Relaxed structures from a DFT study of an O vacancy near the interface of amorphous HfO2 on amorphous In2O3

They can include metastable forms and reference structures, such as a clean host or a free molecule. Learned potentials proposed many of the starting structures, and made any amorphous part.

A periodic cell (Hf40In52O157, charge +2), relaxed in r2SCAN:
249
Lattice="11 0 0 0 11 0 0 0 26.2338" pbc="T T T"
O 9.515 7.105 0.206
Hf 7.695 8.118 0.208
O 5.856 9.459 0.222
Hf 5.569 5.474 0.309
O 0.032 4.584 0.358
O 3.873 6.451 0.491
In 9.831 0.3 0.564
O 1.073 0.815 0.555
In 1.788 5.742 0.61
O 7.726 0.893 0.71
O 2.743 3.68 0.99
O 2.804 9.657 1.141
In 5.753 0.329 1.4
In 0.768 2.945 1.436
In 4.343 8.275 1.431
O 3.789 1.244 1.615
O 6.462 7.138 1.565
O 8.642 9.282 1.647
O 9.905 2.003 1.87
In 10.706 8.357 1.933
In 7.927 2.894 2.06
O 5.57 4.598 2.085
O 1.491 7.273 2.098
In 2.123 0.147 2.478
O 6.107 2.012 2.629
In 4.193 3.062 2.711
O 1.012 4.761 2.876
O 8.273 4.789 2.926
O 0.194 10.192 3.075
O 5.638 10.135 3.197
O 1.369 1.957 3.28
In 6.498 5.918 3.444
O 4.263 7.478 3.394
In 7.515 9.186 3.359
In 10.149 5.335 3.628
In 2.357 6.438 3.802
O 10.022 7.462 3.751
In 10.277 1.423 3.909
O 8.244 2.03 4.085
O 3.497 4.502 4.176
O 7.162 7.559 4.48
O 2.682 10.55 4.502
In 6.34 0.949 4.575
O 4.357 1.986 4.647
O 10.431 3.415 4.745
In 1.572 3.602 4.668
In 4.236 9.026 4.859
O 7.916 10.461 4.926
In 0.797 9.589 5.059
O 2.244 8.039 5.285
O 6.428 4.978 5.401
In 8.311 3.554 5.571
O 1.264 5.584 5.556
O 10.709 0.467 5.689
O 9.228 5.473 5.668
In 8.957 7.504 5.66
In 4.802 3.697 5.821
In 3.212 0.852 6.141
O 5.101 10.657 6.147
O 6.697 2.356 6.238
O 1.84 2.54 6.436
O 10.363 8.885 6.473
O 4.62 7.886 6.642
In 8.993 10.541 6.673
In 10.764 4.939 7.02
In 2.632 6.721 7.001
In 6.025 6.31 7.148
O 4.183 5.175 7.234
O 7.577 7.873 7.178
O 9.639 3.096 7.421
In 0.337 1.571 7.531
O 4.218 2.312 7.468
O 1.884 10.871 7.599
In 6.007 1.344 7.9
In 5.724 9.304 7.879
O 1.578 5.014 8.128
O 7.406 10.736 8.083
O 10.086 6.463 8.295
O 10.126 0.096 8.399
In 2.971 3.593 8.537
O 7.293 5.118 8.585
O 1.704 7.69 8.582
In 0.379 9.264 8.579
O 4.713 10.923 9.016
In 8.271 7.153 9.081
O 5.957 7.616 9.113
In 8.708 3.472 9.342
O 1.516 2.143 9.359
In 2.668 0.32 9.598
O 6.64 2.349 9.626
In 0.707 6.06 9.705
O 9.568 8.846 9.689
O 10.461 4.351 9.97
In 8.628 10.787 9.997
O 4.052 4.157 10.18
In 6.044 4.455 10.17
O 1.345 9.971 10.449
O 9.346 1.784 10.637
In 5.588 0.785 10.883
O 6.687 9.979 10.865
In 0.368 2.871 11.078
O 7.935 7.289 11.182
In 5.693 7.977 11.168
O 3.607 1.083 11.349
O 7.848 4.239 11.293
O 3.587 7.413 11.255
O 0.479 7.138 11.45
O 1.68 4.707 11.534
O 5.745 5.867 11.732
In 9.707 8.256 11.799
In 3.662 5.396 11.94
In 2.015 8.587 11.852
O 9.048 10.269 12.067
In 8.292 2.565 12.423
O 6.735 1.174 12.528
O 0.979 1.586 12.743
In 7.695 5.84 12.72
O 10.248 3.663 12.873
In 0.244 5.495 12.942
In 3.059 2.211 13.026
O 4.454 3.684 13.11
O 5.843 8.649 13.203
In 7.207 10.232 13.214
In 10.525 0.004 13.288
O 0.222 9.049 13.294
O 9.523 6.781 13.403
O 3.131 9.045 13.562
O 9.283 1.552 14.017
O 7.216 3.494 14.17
O 1.616 3.933 14.242
O 3.995 6.07 14.171
O 6.73 6.035 14.55
O 3.654 1.005 14.615
Hf 0.145 2.657 14.599
O 0.803 6.435 14.742
Hf 4.543 8.076 14.709
O 8.726 9.251 14.698
Hf 5.404 4.331 14.772
In 2.25 10.417 14.807
O 0.516 0.546 15.143
Hf 10.45 8.014 15.099
O 6.899 0.344 15.165
Hf 2.445 5.499 15.527
Hf 7.953 2.203 15.596
O 9.704 3.638 15.639
O 1.193 8.834 15.73
O 6.176 8.427 15.876
O 3.61 3.853 15.952
O 3.85 9.755 16.107
Hf 4.933 0.621 16.187
O 5.908 2.597 16.253
O 9.263 6.54 16.263
O 3.362 7.175 16.344
Hf 7.176 6.829 16.399
Hf 8.083 10.063 16.477
O 9.149 0.82 16.59
O 0.905 2.451 16.635
O 5.716 5.373 16.672
O 10.057 9.377 16.918
Hf 9.423 4.739 17.268
Hf 0.098 0.752 17.359
O 1.77 5.082 17.403
Hf 2.293 8.523 17.355
O 8.063 3.228 17.459
O 6.235 10.701 17.494
O 3.712 1.188 17.67
Hf 2.598 3.143 17.672
O 7.84 8.344 17.803
Hf 6.237 3.972 17.935
O 1.557 10.427 17.88
O 7.669 5.613 18.199
O 0.68 7.49 18.157
O 4.397 3.523 18.599
O 10.619 4.466 18.799
Hf 9.929 8.595 18.79
O 8.473 10.375 18.797
O 10.12 1.548 19.035
O 1.55 1.675 19.004
Hf 6.578 9.636 19.098
O 3.125 8.966 19.241
Hf 2.914 0.133 19.329
Hf 1.212 5.837 19.389
O 5.837 7.805 19.445
O 2.106 3.908 19.667
O 3.215 6.157 19.702
O 9.132 7.082 19.882
O 4.915 10.622 19.945
O 6.264 4.435 20.004
Hf 0.263 2.938 20.115
Hf 7.188 6.38 20.142
O 10.488 9.896 20.237
Hf 8.953 0.573 20.362
O 7.118 1.746 20.546
Hf 4.047 7.645 20.543
Hf 4.143 3.881 20.563
O 0.565 7.441 20.695
O 3.911 1.882 20.942
O 7.18 10.226 21.026
O 0.199 4.95 21.205
O 1.962 10.808 21.196
O 9.498 2.546 21.284
Hf 5.612 0.653 21.505
O 8.262 5.246 21.54
Hf 7.532 3.411 21.64
O 5.538 6.478 21.553
Hf 0.887 9.132 21.723
Hf 9.88 6.601 21.859
O 7.814 7.722 21.921
O 1.027 2.501 22.008
O 3.028 4.713 22.033
O 2.843 8.062 22.09
O 9.301 0.181 22.325
O 5.514 3.537 22.337
O 10.043 8.601 22.644
O 4.223 10.934 22.745
Hf 2.432 1.079 22.846
Hf 8.076 9.621 22.867
Hf 1.181 4.503 23.032
Hf 10.191 1.832 23.266
O 0.577 6.504 23.268
Hf 6.538 6.927 23.333
O 6.745 0.297 23.479
O 8.005 2.881 23.466
O 6.117 8.802 23.57
Hf 4.208 4.395 23.702
O 0.745 0.633 23.781
O 1.211 9.064 23.808
O 2.892 2.808 23.91
O 9.127 6.361 23.863
O 10.605 3.709 23.985
O 4.647 6.353 23.975
Hf 2.646 7.339 24.041
O 2.42 5.272 24.53
Hf 5.009 10.32 24.549
Hf 10.471 7.915 24.676
O 8.525 9.005 24.772
O 3.106 0.387 24.869
O 3.577 8.883 24.945
O 9.289 1.188 24.961
Hf 7.372 1.864 25.113
O 6.914 6.481 25.337
In 9.371 4.891 25.405
O 5.056 3.843 25.456
O 5.46 1.119 25.579
O 1.3 7.467 25.629
Hf 1.789 10.032 25.631
In 3.516 2.186 25.93
O 7.838 3.637 26.188
O 10.826 9.511 26.223

A periodic cell (Hf40In52O157), relaxed in r2SCAN:
249
Lattice="11 0 0 0 11 0 0 0 26.2338" pbc="T T T"
O 5.904 9.452 0.115
O 9.514 7.102 0.18
Hf 7.676 8.123 0.179
O 0.034 4.588 0.336
Hf 5.592 5.475 0.314
O 3.909 6.465 0.5
In 9.812 0.29 0.62
O 1.039 0.824 0.554
In 1.816 5.732 0.564
O 7.705 0.873 0.699
O 2.721 3.679 0.981
O 2.809 9.647 1.113
In 5.732 0.305 1.376
In 0.731 2.946 1.429
O 6.455 7.123 1.518
In 4.387 8.297 1.508
O 3.775 1.244 1.61
O 8.627 9.284 1.6
O 9.836 2.036 1.914
In 10.704 8.323 1.889
O 1.506 7.244 2.045
In 7.863 2.975 2.097
O 5.625 4.522 2.062
In 2.092 0.137 2.464
O 6.124 1.915 2.67
In 4.213 3.033 2.708
O 0.967 4.731 2.872
O 8.229 4.902 2.851
O 5.437 9.848 2.929
O 0.183 10.152 2.994
O 1.302 1.942 3.271
In 7.442 9.26 3.291
O 4.315 7.314 3.428
In 6.381 5.964 3.457
In 10.1 5.336 3.595
In 2.353 6.408 3.745
O 10.065 7.463 3.727
In 10.206 1.537 3.971
O 3.512 4.479 4.133
O 8.204 2.242 4.185
O 7.126 7.627 4.417
O 2.649 10.563 4.482
In 1.612 3.574 4.622
In 6.36 1.066 4.685
O 4.364 1.999 4.668
In 4.209 9.002 4.81
O 7.884 10.566 4.828
O 10.466 3.498 4.878
In 0.743 9.575 4.987
O 2.228 8.05 5.191
O 6.39 5.016 5.418
O 1.349 5.587 5.516
In 8.897 7.571 5.563
O 10.655 0.476 5.676
In 8.229 3.67 5.736
O 9.203 5.551 5.655
In 4.763 3.711 5.854
In 3.204 0.835 6.141
O 5.093 10.633 6.071
O 6.66 2.417 6.369
O 1.833 2.535 6.412
O 10.322 8.89 6.455
O 4.572 7.894 6.641
In 8.935 10.545 6.655
In 10.823 4.901 6.829
In 2.641 6.739 6.914
O 7.548 7.914 7.131
O 4.13 5.185 7.227
In 5.972 6.33 7.185
In 0.305 1.606 7.518
O 4.178 2.297 7.506
O 9.684 3.184 7.534
O 1.86 10.898 7.612
In 5.673 9.355 7.846
In 5.992 1.41 8.052
O 1.507 4.99 8.11
O 7.379 10.766 8.103
O 10.089 0.129 8.389
O 1.562 7.698 8.401
O 9.834 6.018 8.46
In 0.412 9.399 8.512
In 2.943 3.612 8.558
O 7.221 5.133 8.589
In 8.19 7.257 9.047
O 4.683 10.905 9.049
O 5.956 7.681 9.105
O 1.477 2.15 9.358
In 9.029 4.012 9.398
In 2.676 0.356 9.613
In 0.645 6.183 9.552
O 9.621 8.815 9.623
O 6.459 2.286 9.849
In 8.622 10.855 10.003
O 4.055 4.336 10.102
In 6.076 4.366 10.193
O 1.388 9.933 10.409
O 10.723 4.528 10.513
O 9.393 1.87 10.608
O 6.659 9.995 10.925
In 5.497 0.771 11.023
In 0.394 2.642 11.158
O 7.963 7.325 11.171
In 5.714 7.981 11.177
O 7.946 4.279 11.274
O 3.626 7.391 11.273
O 3.516 1.137 11.409
O 0.636 7.044 11.417
O 5.807 5.856 11.725
In 9.801 8.225 11.694
In 2.064 8.592 11.846
O 1.978 4.175 11.927
In 3.737 5.377 11.952
O 9.063 10.223 12.051
In 8.329 2.549 12.392
O 6.772 1.169 12.585
In 0.285 5.316 12.717
In 7.724 5.856 12.705
O 0.93 1.413 12.867
O 10.274 3.539 12.987
In 2.96 2.397 13.051
O 4.595 3.657 13.125
O 5.878 8.619 13.24
O 0.248 8.969 13.204
In 7.221 10.219 13.205
O 9.601 6.719 13.295
In 10.429 10.87 13.462
O 3.147 9.05 13.57
O 9.23 1.485 14.048
O 7.279 3.529 14.15
O 4.048 6.046 14.182
O 1.655 3.759 14.452
O 0.899 6.32 14.525
O 3.637 1.05 14.606
O 6.818 6.052 14.562
Hf 0.132 2.557 14.681
Hf 4.551 8.067 14.728
Hf 5.467 4.34 14.764
O 8.89 9.248 14.792
In 2.247 10.449 14.773
Hf 10.519 7.801 14.923
O 6.915 0.304 15.183
O 0.486 0.466 15.249
Hf 2.474 5.439 15.502
Hf 7.943 2.21 15.581
O 9.696 3.601 15.675
O 1.121 8.771 15.681
O 6.161 8.401 15.918
O 3.681 3.865 15.998
Hf 4.932 0.629 16.145
O 3.831 9.75 16.075
O 5.919 2.6 16.223
O 9.339 6.518 16.224
O 3.345 7.163 16.321
Hf 7.226 6.849 16.402
Hf 8.158 10.115 16.534
O 9.13 0.898 16.624
O 0.89 2.397 16.721
O 5.747 5.415 16.674
O 10.165 9.684 17.179
Hf 9.426 4.716 17.275
Hf 2.275 8.52 17.298
Hf 0.068 0.663 17.438
O 1.756 5.069 17.375
O 8.036 3.239 17.477
O 6.21 10.677 17.476
O 3.73 1.191 17.658
Hf 2.596 3.11 17.659
O 7.962 8.374 17.779
O 1.65 10.425 17.841
Hf 6.222 3.991 17.922
O 0.68 7.473 18.124
O 7.695 5.634 18.192
O 4.404 3.497 18.614
O 10.618 4.461 18.806
Hf 10.004 8.589 18.843
O 8.381 10.46 18.839
O 1.567 1.629 19.071
O 10.112 1.554 19.076
Hf 6.558 9.648 19.089
O 3.146 8.929 19.19
Hf 2.933 0.111 19.303
Hf 1.218 5.821 19.358
O 5.859 7.788 19.395
O 2.104 3.897 19.64
O 3.222 6.129 19.69
O 9.119 7.079 19.896
O 6.274 4.441 19.989
O 4.911 10.616 19.951
Hf 0.272 2.927 20.121
Hf 7.194 6.378 20.133
O 10.486 9.934 20.254
Hf 8.924 0.602 20.389
Hf 4.051 7.637 20.502
O 7.101 1.758 20.587
Hf 4.157 3.894 20.566
O 0.535 7.478 20.626
O 3.941 1.909 20.994
O 7.149 10.214 21.047
O 0.21 4.962 21.19
O 1.986 10.791 21.187
O 9.495 2.563 21.306
Hf 5.611 0.637 21.528
O 8.261 5.251 21.549
O 5.529 6.485 21.517
Hf 7.534 3.423 21.667
Hf 0.898 9.137 21.716
Hf 9.881 6.606 21.849
O 7.808 7.715 21.925
O 1.032 2.51 22.006
O 3.019 4.713 22.025
O 2.835 8.061 22.038
O 9.278 0.191 22.348
O 5.529 3.614 22.35
O 10.04 8.606 22.622
O 4.209 10.923 22.742
Hf 2.437 1.081 22.837
Hf 8.066 9.616 22.86
Hf 1.177 4.508 23.018
O 0.617 6.533 23.212
Hf 10.184 1.835 23.288
Hf 6.499 6.936 23.308
O 6.733 0.301 23.485
O 8.003 2.879 23.483
O 6.095 8.81 23.53
Hf 4.195 4.405 23.708
O 0.742 0.636 23.759
O 1.213 9.078 23.779
O 2.889 2.812 23.902
O 4.609 6.377 23.929
O 9.185 6.356 23.853
O 10.603 3.721 23.974
Hf 2.634 7.349 24.002
O 2.405 5.279 24.528
Hf 5.002 10.316 24.554
Hf 10.471 7.925 24.657
O 8.52 8.989 24.744
O 3.092 0.394 24.864
O 3.56 8.892 24.9
O 9.301 1.205 24.993
Hf 7.371 1.862 25.137
O 6.916 6.458 25.285
O 5.044 3.86 25.448
In 9.358 4.907 25.418
O 5.441 1.135 25.577
O 1.301 7.476 25.597
Hf 1.785 10.023 25.626
In 3.497 2.192 25.928
O 7.816 3.645 26.19
O 10.816 9.516 26.18

A periodic cell (Hf40In52O157, charge +1, net moment 1 μB), relaxed in r2SCAN:
249
Lattice="11 0 0 0 11 0 0 0 26.2338" pbc="T T T"
O 5.914 9.467 0.136
O 9.52 7.1 0.179
Hf 7.684 8.134 0.189
O 0.054 4.601 0.34
Hf 5.545 5.505 0.31
O 3.877 6.51 0.519
In 9.845 0.307 0.571
O 1.078 0.812 0.55
In 1.803 5.77 0.625
O 7.733 0.894 0.706
O 2.749 3.692 0.985
O 2.832 9.647 1.135
In 5.758 0.317 1.374
In 0.771 2.962 1.433
In 4.412 8.317 1.547
O 3.796 1.245 1.602
O 6.451 7.155 1.56
O 8.638 9.271 1.633
O 9.899 2.027 1.864
In 10.694 8.358 1.933
In 7.913 2.915 2.065
O 5.581 4.574 2.064
O 1.485 7.287 2.111
In 2.125 0.143 2.469
O 6.114 1.962 2.643
In 4.196 3.049 2.711
O 1.002 4.766 2.876
O 8.249 4.823 2.897
O 5.509 9.911 2.991
O 0.181 10.204 3.049
O 1.368 1.96 3.267
In 7.469 9.177 3.329
In 6.44 5.923 3.457
O 4.282 7.366 3.46
In 10.126 5.337 3.616
In 2.339 6.424 3.812
O 10.031 7.466 3.754
In 10.27 1.447 3.903
O 8.241 2.082 4.103
O 3.495 4.475 4.174
O 7.155 7.56 4.474
O 2.669 10.541 4.489
In 6.352 1.005 4.617
O 4.37 1.976 4.653
In 1.571 3.594 4.666
O 10.434 3.431 4.753
In 4.21 8.991 4.867
O 7.856 10.484 4.878
In 0.772 9.586 5.036
O 2.223 8.041 5.285
O 6.414 4.977 5.41
In 8.305 3.577 5.609
O 1.285 5.575 5.568
O 10.68 0.472 5.676
O 9.223 5.486 5.662
In 8.941 7.513 5.651
In 4.782 3.699 5.835
In 3.208 0.834 6.138
O 5.095 10.633 6.108
O 6.698 2.374 6.28
O 1.84 2.525 6.428
O 10.338 8.899 6.465
In 8.963 10.55 6.647
O 4.596 7.874 6.665
In 10.77 4.949 7.003
In 2.628 6.725 7.011
In 6.014 6.306 7.16
O 7.558 7.88 7.173
O 4.173 5.166 7.256
O 9.646 3.116 7.438
In 0.327 1.575 7.525
O 4.206 2.299 7.476
O 1.87 10.87 7.608
In 6.002 1.358 7.936
In 5.715 9.304 7.872
O 1.566 5.012 8.145
O 7.393 10.739 8.079
O 10.07 6.457 8.289
O 10.106 0.105 8.387
In 2.968 3.594 8.547
O 7.293 5.118 8.597
O 1.689 7.699 8.587
In 0.373 9.286 8.563
O 4.706 10.919 9.026
In 8.262 7.167 9.078
O 5.96 7.621 9.122
O 1.505 2.149 9.365
In 8.719 3.495 9.355
In 2.661 0.327 9.604
O 6.635 2.35 9.663
In 0.684 6.082 9.695
O 9.569 8.849 9.69
O 10.448 4.387 10.035
In 8.626 10.794 9.99
O 4.051 4.154 10.194
In 6.043 4.455 10.18
O 1.329 9.984 10.46
O 9.354 1.794 10.648
In 5.578 0.788 10.903
O 6.684 9.984 10.886
In 0.372 2.875 11.084
O 7.936 7.298 11.187
In 5.693 7.983 11.172
O 7.844 4.243 11.314
O 3.59 7.416 11.259
O 3.596 1.082 11.367
O 0.489 7.137 11.459
O 1.692 4.688 11.569
O 5.745 5.873 11.74
In 9.714 8.26 11.793
In 2.019 8.594 11.842
In 3.664 5.399 11.942
O 9.05 10.272 12.068
In 8.292 2.563 12.429
O 6.732 1.176 12.548
In 7.698 5.85 12.72
O 0.977 1.586 12.753
O 10.249 3.661 12.898
In 0.242 5.494 12.937
In 3.054 2.226 13.035
O 4.466 3.685 13.12
O 5.844 8.645 13.217
In 7.21 10.229 13.21
In 10.537 0.013 13.269
O 0.219 9.052 13.303
O 9.529 6.786 13.406
O 3.129 9.041 13.565
O 9.282 1.545 14.024
O 7.221 3.493 14.185
O 3.998 6.068 14.178
O 1.628 3.916 14.261
O 3.652 1.007 14.621
Hf 0.145 2.653 14.606
O 6.738 6.034 14.553
O 0.805 6.425 14.743
Hf 4.543 8.073 14.712
O 8.714 9.232 14.709
Hf 5.411 4.33 14.775
In 2.249 10.416 14.804
O 0.514 0.54 15.148
Hf 10.453 8.012 15.094
O 6.901 0.339 15.173
Hf 2.447 5.493 15.529
Hf 7.955 2.199 15.601
O 9.707 3.631 15.652
O 1.198 8.828 15.732
O 6.166 8.418 15.893
O 3.619 3.853 15.96
O 3.848 9.753 16.109
Hf 4.934 0.619 16.186
O 5.91 2.592 16.26
O 9.271 6.536 16.267
Hf 7.181 6.827 16.399
O 3.363 7.169 16.351
Hf 8.086 10.061 16.479
O 9.151 0.816 16.594
O 0.91 2.444 16.643
O 5.721 5.373 16.676
O 10.066 9.382 16.917
Hf 9.426 4.737 17.274
Hf 0.102 0.742 17.358
O 1.77 5.076 17.404
Hf 2.299 8.521 17.355
O 8.065 3.224 17.467
O 6.234 10.697 17.496
O 3.717 1.186 17.672
Hf 2.602 3.139 17.674
O 7.849 8.341 17.803
Hf 6.24 3.969 17.936
O 1.564 10.424 17.883
O 7.672 5.61 18.198
O 0.685 7.488 18.159
O 4.401 3.52 18.601
O 10.624 4.463 18.802
Hf 9.933 8.591 18.784
O 8.476 10.374 18.792
O 10.129 1.545 19.032
O 1.56 1.671 19.01
Hf 6.582 9.633 19.096
O 3.132 8.962 19.242
Hf 2.922 0.131 19.332
Hf 1.216 5.835 19.392
O 5.843 7.8 19.441
O 2.112 3.907 19.667
O 3.221 6.156 19.698
O 9.146 7.07 19.872
O 4.921 10.615 19.946
O 6.267 4.434 20.002
Hf 0.272 2.934 20.117
Hf 7.197 6.378 20.139
O 10.493 9.891 20.229
Hf 8.957 0.574 20.355
O 7.123 1.745 20.536
Hf 4.055 7.64 20.543
Hf 4.149 3.878 20.566
O 0.577 7.435 20.699
O 3.919 1.881 20.936
O 7.188 10.226 21.015
O 0.209 4.947 21.205
O 1.966 10.808 21.193
O 9.503 2.545 21.277
Hf 5.619 0.65 21.506
O 8.27 5.238 21.529
Hf 7.537 3.406 21.634
O 5.547 6.471 21.552
Hf 0.894 9.13 21.719
Hf 9.885 6.597 21.856
O 7.822 7.718 21.899
O 1.033 2.503 22.006
O 3.033 4.716 22.029
O 2.848 8.056 22.083
O 9.307 0.18 22.315
O 5.52 3.535 22.334
O 10.048 8.599 22.632
O 4.224 10.935 22.734
Hf 2.436 1.077 22.85
Hf 8.082 9.618 22.854
Hf 1.187 4.502 23.039
Hf 10.192 1.833 23.265
O 0.567 6.496 23.278
Hf 6.56 6.92 23.329
O 6.75 0.291 23.459
O 8.011 2.868 23.454
O 6.127 8.795 23.539
Hf 4.216 4.4 23.702
O 0.745 0.635 23.771
O 9.105 6.364 23.842
O 1.215 9.066 23.796
O 2.893 2.814 23.905
O 10.603 3.712 23.979
O 4.662 6.354 23.978
Hf 2.656 7.345 24.039
O 2.433 5.28 24.527
Hf 5.023 10.315 24.541
Hf 10.475 7.923 24.671
O 8.535 9.003 24.753
O 3.11 0.387 24.865
O 3.586 8.893 24.911
O 9.297 1.18 24.956
Hf 7.385 1.869 25.118
O 6.917 6.479 25.337
In 9.375 4.914 25.414
O 5.055 3.861 25.456
O 5.466 1.131 25.562
O 1.316 7.486 25.624
Hf 1.807 10.015 25.64
In 3.517 2.191 25.926
O 7.859 3.627 26.175
O 10.831 9.513 26.208

A periodic cell (Hf40In52O157, charge +2), relaxed in HSE06:
249
Lattice="11 0 0 0 11 0 0 0 26.2338" pbc="T T T"
O 10.812 9.51 0.003
O 9.502 7.107 0.238
Hf 7.706 8.085 0.239
Hf 5.565 5.492 0.347
O 5.79 9.445 0.266
O 0.031 4.545 0.367
O 3.858 6.446 0.494
In 9.822 0.289 0.589
O 1.041 0.84 0.56
In 1.773 5.711 0.611
O 7.729 0.86 0.711
O 2.736 3.669 0.997
O 2.732 9.694 1.121
In 5.75 0.332 1.417
In 0.765 2.923 1.443
In 4.23 8.293 1.381
O 3.789 1.256 1.631
O 6.489 7.077 1.557
O 8.62 9.269 1.678
O 9.897 1.976 1.905
In 10.712 8.347 1.938
In 7.941 2.88 2.062
O 5.574 4.602 2.117
O 1.489 7.245 2.081
In 2.104 0.159 2.482
O 6.125 2.018 2.623
In 4.209 3.068 2.72
O 1.007 4.748 2.881
O 8.319 4.777 2.882
O 0.214 10.158 3.075
O 5.661 10.211 3.245
O 1.35 1.958 3.288
In 6.595 5.891 3.433
O 4.198 7.591 3.354
In 7.497 9.233 3.383
In 10.163 5.324 3.63
In 2.355 6.464 3.797
O 10.063 7.434 3.753
In 10.273 1.473 3.95
O 8.247 2.083 4.118
O 3.493 4.52 4.167
O 7.208 7.56 4.436
O 2.665 10.582 4.519
In 6.346 0.984 4.587
O 4.374 2.027 4.656
In 1.59 3.615 4.66
O 10.454 3.438 4.792
In 4.208 9.067 4.86
O 7.915 10.497 4.941
In 0.789 9.601 5.053
O 2.233 8.056 5.287
O 6.434 4.999 5.403
In 8.312 3.567 5.621
O 1.289 5.594 5.555
In 8.974 7.503 5.642
O 10.701 0.475 5.692
O 9.228 5.476 5.656
In 4.802 3.738 5.819
In 3.215 0.886 6.145
O 5.078 10.69 6.156
O 6.695 2.377 6.255
O 1.831 2.54 6.42
O 10.352 8.9 6.454
O 4.628 7.929 6.629
In 8.994 10.545 6.679
In 10.779 4.945 6.988
In 2.627 6.742 6.989
In 6.02 6.348 7.146
O 4.183 5.226 7.212
O 7.591 7.855 7.154
In 0.346 1.58 7.534
O 4.216 2.362 7.463
O 9.652 3.126 7.451
O 1.892 10.91 7.622
In 6 1.378 7.909
In 5.71 9.348 7.872
O 1.569 5.019 8.13
O 7.402 10.759 8.073
O 10.064 6.425 8.286
O 10.129 0.11 8.394
In 2.97 3.619 8.546
O 1.666 7.695 8.546
O 7.284 5.138 8.601
In 0.4 9.307 8.587
O 4.715 10.962 9.015
In 8.275 7.175 9.059
O 5.967 7.673 9.094
O 1.52 2.168 9.365
In 8.729 3.511 9.367
In 2.681 0.358 9.611
O 6.628 2.364 9.634
In 0.676 6.079 9.677
O 9.586 8.86 9.674
O 10.462 4.378 10.034
In 8.629 10.795 9.995
O 4.064 4.206 10.156
In 6.053 4.459 10.172
O 1.395 9.972 10.435
O 9.339 1.802 10.632
O 6.694 9.999 10.846
In 5.602 0.799 10.887
In 0.383 2.888 11.094
In 5.697 7.991 11.149
O 7.952 7.303 11.154
O 3.63 1.118 11.346
O 7.841 4.239 11.315
O 3.6 7.423 11.262
O 0.49 7.145 11.428
O 1.697 4.708 11.564
O 5.755 5.888 11.707
In 9.72 8.262 11.779
In 2.022 8.585 11.84
In 3.674 5.406 11.928
O 9.057 10.266 12.06
In 8.3 2.565 12.431
O 6.763 1.161 12.518
O 0.987 1.585 12.736
In 7.695 5.871 12.693
O 10.263 3.665 12.888
In 0.247 5.498 12.924
In 3.068 2.211 13.038
O 4.449 3.692 13.101
O 5.839 8.666 13.179
In 7.216 10.228 13.205
In 10.528 0.003 13.287
O 0.213 9.053 13.278
O 9.531 6.784 13.37
O 3.118 9.062 13.546
O 9.293 1.544 14.013
O 7.207 3.448 14.179
O 3.999 6.068 14.162
O 1.629 3.912 14.257
O 6.754 5.997 14.529
O 3.657 1 14.616
Hf 0.149 2.652 14.597
O 0.802 6.421 14.724
Hf 4.529 8.076 14.687
O 8.725 9.236 14.694
Hf 5.416 4.319 14.762
In 2.254 10.418 14.806
O 0.527 0.544 15.133
Hf 10.447 8.002 15.082
O 6.906 0.327 15.166
Hf 2.45 5.483 15.514
Hf 7.957 2.184 15.601
O 9.701 3.609 15.652
O 1.184 8.837 15.712
O 6.161 8.392 15.844
O 3.627 3.853 15.956
O 3.844 9.748 16.093
Hf 4.94 0.608 16.188
O 9.255 6.514 16.249
O 5.913 2.573 16.267
O 3.347 7.177 16.316
Hf 7.174 6.813 16.385
Hf 8.091 10.044 16.474
O 9.158 0.797 16.591
O 0.914 2.44 16.638
O 5.731 5.351 16.652
O 10.046 9.334 16.919
Hf 9.413 4.724 17.267
Hf 2.281 8.515 17.334
Hf 0.102 0.752 17.358
O 1.783 5.068 17.395
O 8.057 3.216 17.461
O 6.239 10.678 17.488
O 3.714 1.168 17.671
Hf 2.608 3.134 17.672
O 7.818 8.335 17.784
Hf 6.234 3.958 17.93
O 1.546 10.415 17.879
O 0.68 7.473 18.141
O 7.66 5.602 18.199
O 4.402 3.504 18.612
O 10.621 4.455 18.788
Hf 9.936 8.579 18.803
O 8.478 10.348 18.805
O 10.13 1.528 19.041
O 1.561 1.664 19.004
Hf 6.583 9.616 19.091
O 3.125 8.957 19.212
Hf 2.909 0.11 19.32
Hf 1.213 5.822 19.372
O 5.835 7.795 19.456
O 2.11 3.898 19.661
O 3.202 6.162 19.701
O 9.084 7.109 19.901
O 6.268 4.412 20.004
O 4.916 10.595 19.954
Hf 0.268 2.926 20.112
Hf 7.172 6.358 20.159
O 10.49 9.894 20.243
Hf 8.966 0.547 20.372
Hf 4.031 7.651 20.534
O 7.12 1.723 20.588
Hf 4.16 3.869 20.576
O 0.517 7.445 20.66
O 3.943 1.879 20.987
O 7.19 10.195 21.03
O 0.199 4.934 21.19
O 1.967 10.791 21.198
O 9.512 2.51 21.29
Hf 5.623 0.61 21.516
O 8.28 5.22 21.521
O 5.512 6.474 21.542
Hf 7.538 3.394 21.661
Hf 0.875 9.116 21.727
Hf 9.875 6.588 21.862
O 1.035 2.484 22.005
O 3.03 4.689 22.03
O 7.797 7.676 21.984
O 2.812 8.073 22.071
O 9.307 0.151 22.337
O 5.537 3.593 22.361
O 10.026 8.574 22.648
Hf 2.458 1.087 22.836
O 4.224 10.93 22.765
Hf 8.071 9.599 22.882
Hf 1.185 4.495 23.01
O 0.624 6.514 23.203
Hf 10.206 1.802 23.271
Hf 6.443 6.957 23.344
O 6.746 0.286 23.496
O 8.035 2.851 23.474
O 6.072 8.832 23.559
Hf 4.194 4.402 23.717
O 0.778 0.616 23.792
O 1.172 9.05 23.822
O 2.915 2.802 23.912
O 9.226 6.302 23.903
O 4.57 6.385 23.948
O 10.634 3.673 23.982
Hf 2.593 7.336 24.035
O 2.399 5.256 24.519
Hf 4.981 10.321 24.579
Hf 10.455 7.887 24.69
O 8.496 8.96 24.776
O 3.118 0.419 24.884
O 9.309 1.153 24.969
O 3.517 8.905 24.95
Hf 7.394 1.824 25.115
O 6.875 6.484 25.31
In 9.398 4.817 25.394
O 5.051 3.872 25.469
O 5.47 1.119 25.599
O 1.252 7.396 25.62
Hf 1.745 10.097 25.595
In 3.544 2.205 25.942
O 7.87 3.594 26.187
